Relaxed structures: R3m GeTe(11-20) on P21/c Sr2B2O5(001)

3 cells of GeTe(11-20) on 2 of Sr2B2O5(001), with [1-102] along [100]; the film is strained by +4.7% and +1.2% in the plane and −1.1% along its normal. The learned potential PET-MAD placed the film on the substrate, for up to three pairs of terminations. DFT then relaxed up to 6 Å on each side of the interface, with the rest of the substrate held and the rest of the film rigid, and the same atoms of each slab alone.

The interface (32 B, 33 Ge, 80 O, 32 Sr and 33 Te atoms), relaxed in r2SCAN+rVV10:
210
Lattice="0 7.7226 0 -10.6707 0 0 0 0 60.48" pbc="T T F"
O -6.015 6.994 7.803
O -0.68 6.994 7.803
Sr -7.571 1.355 8.066
Sr -2.236 1.355 8.066
O -9.163 3.147 8.086
O -3.828 3.147 8.086
O -6.235 3.324 8.26
O -0.899 3.324 8.26
Sr -7.756 5.225 8.318
Sr -2.421 5.225 8.318
B -10.313 3.571 8.65
B -4.978 3.571 8.65
B -10.531 7.442 8.773
B -5.195 7.442 8.773
O -9.176 7.328 8.894
O -3.84 7.328 8.894
O -5.945 0.465 9.78
O -0.61 0.465 9.78
O -10.067 4.434 9.801
O -4.731 4.434 9.801
O -6.892 5.241 10.634
O -1.557 5.241 10.634
B -5.539 5.141 10.753
B -0.204 5.141 10.753
B -5.726 1.266 10.924
B -0.39 1.266 10.924
Sr -8.262 7.31 11.347
Sr -2.927 7.31 11.347
O -9.854 1.459 11.494
O -4.519 1.459 11.494
O -6.878 1.725 11.485
O -1.542 1.725 11.485
Sr -8.479 3.531 11.687
Sr -3.144 3.531 11.687
O -10.134 5.647 11.78
O -4.799 5.647 11.78
O -7.495 7.284 13.704
O -2.16 7.284 13.704
Sr -5.817 1.72 13.796
Sr -0.482 1.72 13.796
O -9.539 3.505 14.028
O -4.203 3.505 14.028
O -7.184 3.795 13.951
O -1.849 3.795 13.951
Sr -5.576 5.646 14.131
Sr -0.241 5.646 14.131
B -8.374 3.959 14.568
B -3.039 3.959 14.568
B -8.251 0.102 14.7
B -2.915 0.102 14.7
O -9.598 0.01 14.838
O -4.263 0.01 14.838
O -7.451 0.867 15.622
O -2.116 0.867 15.622
O -8.555 4.722 15.754
O -3.22 4.722 15.754
O -6.408 5.579 16.538
O -1.073 5.579 16.538
B -7.755 5.487 16.676
B -2.42 5.487 16.676
B -7.631 1.631 16.808
B -2.296 1.631 16.808
Sr -10.429 7.666 17.244
Sr -5.094 7.666 17.244
O -6.467 2.085 17.348
O -1.132 2.085 17.348
O -8.822 1.794 17.425
O -3.486 1.794 17.425
Sr -10.189 3.87 17.58
Sr -4.854 3.87 17.58
O -8.511 6.029 17.672
O -3.176 6.029 17.672
O -5.843 7.639 19.606
O -0.508 7.639 19.606
Sr -7.521 2.075 19.697
Sr -2.186 2.075 19.697
O -9.135 3.86 19.929
O -3.8 3.86 19.929
O -6.154 4.151 19.852
O -0.819 4.151 19.852
Sr -7.762 6.001 20.033
Sr -2.426 6.001 20.033
B -10.299 4.314 20.469
B -4.964 4.314 20.469
B -10.423 0.458 20.601
B -5.088 0.458 20.601
O -9.076 0.366 20.739
O -3.74 0.366 20.739
O -5.887 1.223 21.524
O -0.552 1.223 21.524
O -10.119 5.078 21.655
O -4.783 5.078 21.655
O -6.93 5.935 22.44
O -1.595 5.935 22.44
B -5.583 5.843 22.578
B -0.248 5.843 22.578
B -5.707 1.986 22.71
B -0.371 1.986 22.71
Sr -8.244 0.299 23.146
Sr -2.909 0.299 23.146
O -6.871 2.441 23.249
O -1.536 2.441 23.249
O -9.852 2.15 23.327
O -4.517 2.15 23.327
Sr -8.485 4.225 23.482
Sr -3.149 4.225 23.482
O -10.163 6.384 23.573
O -4.827 6.384 23.573
O -2.196 0.183 25.486
O -7.392 0.307 25.463
Sr -0.405 2.377 25.565
O -1.919 4.399 25.558
Sr -5.831 2.475 25.7
O -7.227 4.528 25.743
O -9.575 4.247 25.83
Sr -5.573 6.336 25.941
Sr -0.32 6.309 25.91
B -2.98 0.799 26.401
O -4.158 4.28 26.408
B -8.415 4.706 26.369
O -9.582 0.578 26.478
B -8.224 0.569 26.499
O -4.321 0.722 26.524
B -2.812 4.418 26.575
O -2.231 1.724 27.218
O -8.593 5.522 27.525
O -7.555 0.896 27.734
O -2.274 4.642 27.888
B -7.555 2.269 28.301
O -6.298 2.751 28.402
O -6.382 6.006 28.41
B -2.19 6.041 28.384
O -0.913 6.511 28.429
B -2.249 2.04 28.549
O -8.75 2.76 28.614
B -7.702 5.87 28.584
O -3.365 6.61 28.651
Sr -5.173 0.479 28.923
Sr -9.861 0.49 29.046
Sr -4.637 4.407 29.094
O -1.049 2.219 29.203
Sr -10.351 4.399 29.276
O -3.353 2.141 29.351
O -8.419 6.099 29.758
Ge -2.034 2.1 30.972
Ge -7.596 5.383 31.562
Te -2.204 4.654 31.676
Te -9.595 2.09 32.032
Te -5.951 7.447 31.997
Ge -0.708 0.008 32.19
Te -9.44 6.05 33.691
Te -5.957 3.533 33.888
Ge -0.565 3.85 33.88
Ge -7.68 1.339 34.023
Ge -4.258 6.362 33.998
Te -2.415 0.853 34.132
Ge -4.268 2.685 35.95
Ge -7.656 5.057 35.928
Te -2.401 4.784 35.992
Te -5.954 7.321 35.994
Te -9.521 2.21 36.067
Ge -0.636 7.706 36.128
Te -2.399 0.925 38.086
Ge -7.788 1.312 38.08
Te -5.955 3.499 38.086
Ge -0.674 3.886 38.08
Te -9.512 6.073 38.086
Ge -4.231 6.46 38.08
Ge -0.674 0.025 40.146
Ge -4.231 2.599 40.146
Ge -7.788 5.173 40.146
Te -9.512 2.212 40.152
Te -2.399 4.786 40.152
Te -5.955 7.361 40.152
Te -2.399 0.925 42.217
Ge -7.788 1.312 42.211
Te -5.955 3.499 42.217
Ge -0.674 3.886 42.211
Te -9.512 6.073 42.217
Ge -4.231 6.46 42.211
Ge -0.674 0.025 44.277
Te -9.512 2.212 44.283
Ge -4.231 2.599 44.277
Te -2.399 4.786 44.283
Ge -7.788 5.173 44.277
Te -5.955 7.361 44.283
Te -2.399 0.925 46.349
Ge -7.788 1.312 46.343
Te -5.955 3.499 46.349
Ge -0.674 3.886 46.343
Te -9.512 6.073 46.349
Ge -4.231 6.46 46.343
Ge -0.561 0.05 48.308
Ge -4.118 2.624 48.308
Ge -7.675 5.198 48.308
Te -9.506 2.183 48.396
Te -2.393 4.757 48.396
Te -5.95 7.331 48.396
Te -2.331 0.865 50.594
Te -5.888 3.439 50.594
Te -9.444 6.013 50.594
Ge -7.675 1.128 50.734
Ge -0.561 3.702 50.734
Ge -4.118 6.276 50.734
Ge -3.934 2.487 52.378
Ge -7.491 5.061 52.378
Ge -0.377 7.635 52.378
Te -9.494 2.131 52.588
Te -2.38 4.706 52.588
Te -5.937 7.28 52.588

The strained slab of R3m GeTe(11-20) alone (33 Ge and 33 Te atoms), relaxed in r2SCAN+rVV10:
66
Lattice="0 7.7226 0 -10.6707 0 0 0 0 34.56" pbc="T T F"
Te -9.547 2.114 6.953
Te -2.432 4.688 6.955
Te -5.99 7.264 6.952
Ge -3.943 2.492 7.14
Ge -7.5 5.068 7.139
Ge -0.386 7.64 7.138
Ge -7.692 1.12 8.79
Ge -0.576 3.693 8.791
Ge -4.135 6.269 8.789
Te -2.369 0.847 8.917
Te -5.927 3.422 8.917
Te -9.484 5.996 8.918
Te -9.562 2.155 11.113
Te -2.448 4.73 11.111
Te -6.005 7.304 11.112
Ge -0.598 0.041 11.202
Ge -4.154 2.615 11.202
Ge -7.711 5.19 11.202
Ge -7.83 1.29 13.147
Ge -0.716 3.865 13.147
Ge -4.273 6.439 13.147
Te -2.441 0.904 13.153
Te -5.997 3.478 13.153
Te -9.554 6.052 13.153
Ge -0.716 0.003 15.213
Te -9.554 2.191 15.219
Ge -4.273 2.578 15.213
Te -2.441 4.765 15.219
Ge -7.83 5.152 15.213
Te -5.997 7.339 15.219
Te -2.441 0.904 17.284
Ge -7.83 1.29 17.278
Te -5.997 3.478 17.284
Ge -0.716 3.865 17.278
Te -9.554 6.052 17.284
Ge -4.273 6.439 17.278
Ge -0.716 0.003 19.344
Te -9.554 2.191 19.35
Ge -4.273 2.578 19.344
Te -2.441 4.765 19.35
Ge -7.83 5.152 19.344
Te -5.997 7.339 19.35
Te -2.441 0.904 21.416
Ge -7.83 1.29 21.409
Te -5.997 3.478 21.416
Ge -0.716 3.865 21.409
Te -9.554 6.052 21.416
Ge -4.273 6.439 21.409
Ge -0.603 0.028 23.375
Ge -4.16 2.602 23.375
Ge -7.717 5.176 23.375
Te -9.548 2.161 23.463
Te -2.435 4.735 23.463
Te -5.992 7.309 23.463
Te -2.373 0.843 25.661
Te -5.929 3.418 25.661
Te -9.486 5.992 25.661
Ge -7.716 1.107 25.801
Ge -0.603 3.681 25.801
Ge -4.16 6.255 25.801
Ge -3.976 2.465 27.445
Ge -7.532 5.04 27.445
Ge -0.419 7.614 27.445
Te -9.536 2.11 27.655
Te -2.422 4.684 27.655
Te -5.979 7.258 27.655
